Relaxed structures from a DFT study of these cases:
- solid Ti(C5Me5)(C5H12NO)(Me)2 (C5H12NO has SMILES CN([O-])C(C)(C)C); molecular crystal, 4 formula units per primitive cell
- gaseous Ti(C5Me5)(C5H12NO)(Me)2 (C5H12NO has SMILES CN([O-])C(C)(C)C); 4 formula units per primitive cell

They can include metastable forms, forms that only their symmetry keeps from distorting, and reference structures, such as a clean host or a free molecule. Many lattices were held, and may come from another functional.

The crystal (TiC17H33NO), relaxed in rev-vdW-DF2 with the lattice free:
{"group": "P2_1/c", "cell": {"a": 9.071, "b": 16.322, "c": 13.781, "beta": 120.59}, "sites": [["C", "4e", 0.0025, 0.1129, 0.3038], ["C", "4e", 0.0186, 0.6958, 0.855], ["C", "4e", 0.0237, 0.199, 0.2994], ["C", "4e", 0.037, 0.7215, 0.3153], ["C", "4e", 0.0632, 0.0647, 0.41], ["C", "4e", 0.0773, 0.5822, 0.3087], ["C", "4e", 0.0997, 0.6492, 0.382], ["C", "4e", 0.1086, 0.246, 0.9002], ["C", "4e", 0.1141, 0.0055, 0.8443], ["C", "4e", 0.1579, 0.6411, 0.5045], ["C", "4e", 0.3014, 0.0572, 0.1847], ["C", "4e", 0.3481, 0.7014, 0.839], ["C", "4e", 0.4038, 0.5007, 0.2415], ["C", "4e", 0.4675, 0.2162, 0.2931], ["C", "4e", 0.472, 0.6277, 0.4632], ["C", "4e", 0.49, 0.0649, 0.277], ["C", "4e", 0.4907, 0.5515, 0.107], ["H", "4e", 0.0012, 0.0849, 0.4571], ["H", "4e", 0.0036, 0.0338, 0.8447], ["H", "4e", 0.0385, 0.5012, 0.8929], ["H", "4e", 0.0441, 0.6463, 0.8114], ["H", "4e", 0.0539, 0.6152, 0.5148], ["H", "4e", 0.072, 0.1815, 0.8776], ["H", "4e", 0.0765, 0.2365, 0.4645], ["H", "4e", 0.1063, 0.6878, 0.9463], ["H", "4e", 0.1134, 0.1866, 0.6618], ["H", "4e", 0.1402, 0.0423, 0.7879], ["H", "4e", 0.1933, 0.7006, 0.5481], ["H", "4e", 0.2028, 0.0724, 0.4663], ["H", "4e", 0.2181, 0.098, 0.1992], ["H", "4e", 0.2254, 0.0118, 0.9299], ["H", "4e", 0.2495, 0.2492, 0.9403], ["H", "4e", 0.2597, 0.5062, 0.685], ["H", "4e", 0.2685, 0.5996, 0.5484], ["H", "4e", 0.2692, 0.5019, 0.1729], ["H", "4e", 0.2761, 0.6602, 0.7659], ["H", "4e", 0.283, 0.0698, 0.1008], ["H", "4e", 0.3297, 0.2158, 0.2308], ["H", "4e", 0.3361, 0.678, 0.9096], ["H", "4e", 0.3589, 0.5646, 0.0391], ["H", "4e", 0.4002, 0.1314, 0.0273], ["H", "4e", 0.4101, 0.5101, 0.3226], ["H", "4e", 0.4199, 0.0895, 0.4054], ["H", "4e", 0.4553, 0.5654, 0.4871], ["H", "4e", 0.4559, 0.0607, 0.7432], ["H", "4e", 0.4692, 0.6702, 0.5247], ["H", "4e", 0.4778, 0.7253, 0.7123], ["H", "4e", 0.4804, 0.513, 0.8999], ["H", "4e", 0.4853, 0.6996, 0.8647], ["H", "4e", 0.4867, 0.21, 0.3785], ["N", "4e", 0.4484, 0.6494, 0.232], ["O", "4e", 0.2669, 0.6562, 0.1591], ["Ti", "4e", 0.2788, 0.6727, 0.3003]]}

A free molecule (17 C, 33 H, 1 N, 1 O and 1 Ti atoms), relaxed in rev-vdW-DF2:
53
pbc="F F F"
H -2.518 -0.967 0.351
H -2.331 0.404 -0.785
H -3.739 -0.681 -0.915
H -1.944 -3.698 -2.162
H -1.946 -3.334 -0.408
H -3.415 -3.081 -1.387
H -1.883 -0.126 -3.312
H -3.324 -1.171 -3.243
H -1.79 -1.833 -3.835
H 3.731 2.11 0.666
H 4.024 0.402 1.049
H 3.91 1.6 2.356
H 2.392 -1.435 3.356
H 2.986 -1.541 1.686
H 1.421 -2.262 2.115
H 0.334 3.953 0.508
H 2.036 3.58 0.179
H 1.543 4.104 1.801
H -2.024 -0.456 2.575
H -0.842 -0.882 3.826
H -0.894 -1.805 2.305
H -1.73 2.569 2.857
H -2.401 1.562 1.56
H -1.588 3.09 1.166
H 1.468 -2.079 -1.971
H 0.299 -2.005 -3.313
H 0.176 -3.307 -2.074
H 3.025 -0.587 -0.962
H 2.875 1.172 -1.231
H 2.013 0.04 -2.307
H -0.667 1.436 -2.38
H 0.418 2.549 -1.513
H -1.27 2.377 -0.989
O -0.092 -1.557 -0.063
C -2.663 -0.64 -0.687
C -2.317 -3.008 -1.391
C -2.233 -1.146 -3.1
C 3.491 1.307 1.377
C 2.081 -1.401 2.296
C 1.238 3.495 0.932
C -0.99 -0.796 2.735
C -1.554 2.213 1.827
C 0.423 -2.247 -2.249
C -1.908 -1.551 -1.658
C 2.33 0.216 -1.262
C -0.403 1.82 -1.381
C 2.018 1.082 1.495
C 1.394 -0.11 1.975
C 1.006 2.073 1.337
C 0.005 0.155 2.146
C -0.241 1.499 1.734
N -0.421 -1.356 -1.44
Ti 0.491 0.254 -0.191

A free molecule (17 C, 33 H, 1 N, 1 O and 1 Ti atoms), relaxed in rev-vdW-DF2:
53
pbc="F F F"
H -3.175 -1.895 0.39
H -4.036 -1.661 -1.159
H -3.423 -3.266 -0.724
H -0.599 -2.359 0.377
H -1.058 -3.772 -0.603
H 0.189 -2.647 -1.201
H -2.783 -1.936 -3.353
H -1.937 -3.427 -2.897
H -0.993 -1.985 -3.349
H 1.798 2.435 -2.123
H 2.03 0.722 -2.52
H 3.41 1.706 -1.975
H 3.722 -1.38 -0.652
H 2.228 -1.404 -1.615
H 2.32 -2.305 -0.083
H 0.944 3.975 1.291
H 1.296 3.876 -0.447
H 2.627 3.96 0.726
H 1.654 -2.171 2.069
H 1.25 -1.052 3.384
H 2.946 -1.294 2.912
H 2.076 2.384 3.608
H 0.923 1.067 3.902
H 0.376 2.574 3.138
H -2.14 1.469 -1.85
H -3.462 0.279 -1.762
H -2.268 0.208 -3.108
H -1.02 2.999 -0.527
H -1.04 2.882 1.253
H -2.267 2.006 0.299
H -2.232 -0.414 1.698
H -1 0.245 2.805
H -0.887 -1.439 2.258
O -0.193 -0.161 -1.542
C -3.205 -2.189 -0.669
C -0.757 -2.715 -0.651
C -1.9 -2.329 -2.83
C 2.331 1.52 -1.827
C 2.619 -1.375 -0.587
C 1.623 3.535 0.547
C 1.916 -1.204 2.524
C 1.206 1.851 3.186
C -2.409 0.425 -2.037
C -1.859 -1.915 -1.351
C -1.207 2.319 0.321
C -1.154 -0.42 1.937
C 2.041 1.149 -0.406
C 2.145 -0.161 0.15
C 1.672 2.044 0.643
C 1.824 -0.08 1.54
C 1.532 1.284 1.84
N -1.556 -0.436 -1.205
Ti -0.138 0.477 0.255

A free molecule (17 C, 33 H, 1 N, 1 O and 1 Ti atoms), relaxed in rev-vdW-DF2:
53
pbc="F F F"
H -0.417 0.08 -2.887
H 0.97 -0.76 -2.135
H 0.387 -1.262 -3.741
H -2.865 -2.733 -2.659
H -2.733 -0.951 -2.789
H -1.965 -2.005 -4.003
H 0.692 -3.302 -1.565
H -0.017 -3.58 -3.178
H -0.913 -4.071 -1.73
H 3.465 0.768 2.145
H 2.252 0.399 3.388
H 2.897 2.044 3.24
H -0.294 2.838 3.862
H 0.11 1.128 4.118
H -1.485 1.577 3.48
H 2.753 1.417 -1.527
H 3.636 0.996 -0.048
H 3.385 2.702 -0.479
H -2.46 2.198 -0.179
H -2.133 3.619 0.843
H -2.609 2.076 1.584
H 0.09 3.643 -1.706
H -0.953 2.223 -1.933
H 0.778 2.137 -2.341
H -2.313 -1.952 0.995
H -1.983 -3.349 -0.059
H -3.182 -2.102 -0.558
H -1.395 -0.815 2.772
H 0.343 -0.917 3.16
H -0.399 -2.153 2.11
H 1.603 -2.329 0.175
H 2.561 -1.111 1.055
H 2.506 -1.079 -0.718
O -1.448 -0.127 -0.575
C 0.071 -0.893 -2.754
C -2.198 -1.903 -2.933
C -0.245 -3.299 -2.139
C 2.578 1.159 2.661
C -0.413 1.822 3.445
C 2.913 1.704 -0.476
C -2.015 2.522 0.773
C 0.053 2.542 -1.62
C -2.223 -2.277 -0.045
C -0.889 -1.907 -2.128
C -0.403 -1.078 2.367
C 1.901 -1.267 0.184
C 1.488 1.517 1.699
C 0.131 1.77 2.053
C 1.632 1.732 0.297
C -0.573 2.131 0.866
C 0.356 2.116 -0.218
N -1.135 -1.519 -0.682
Ti 0.105 -0.12 0.532
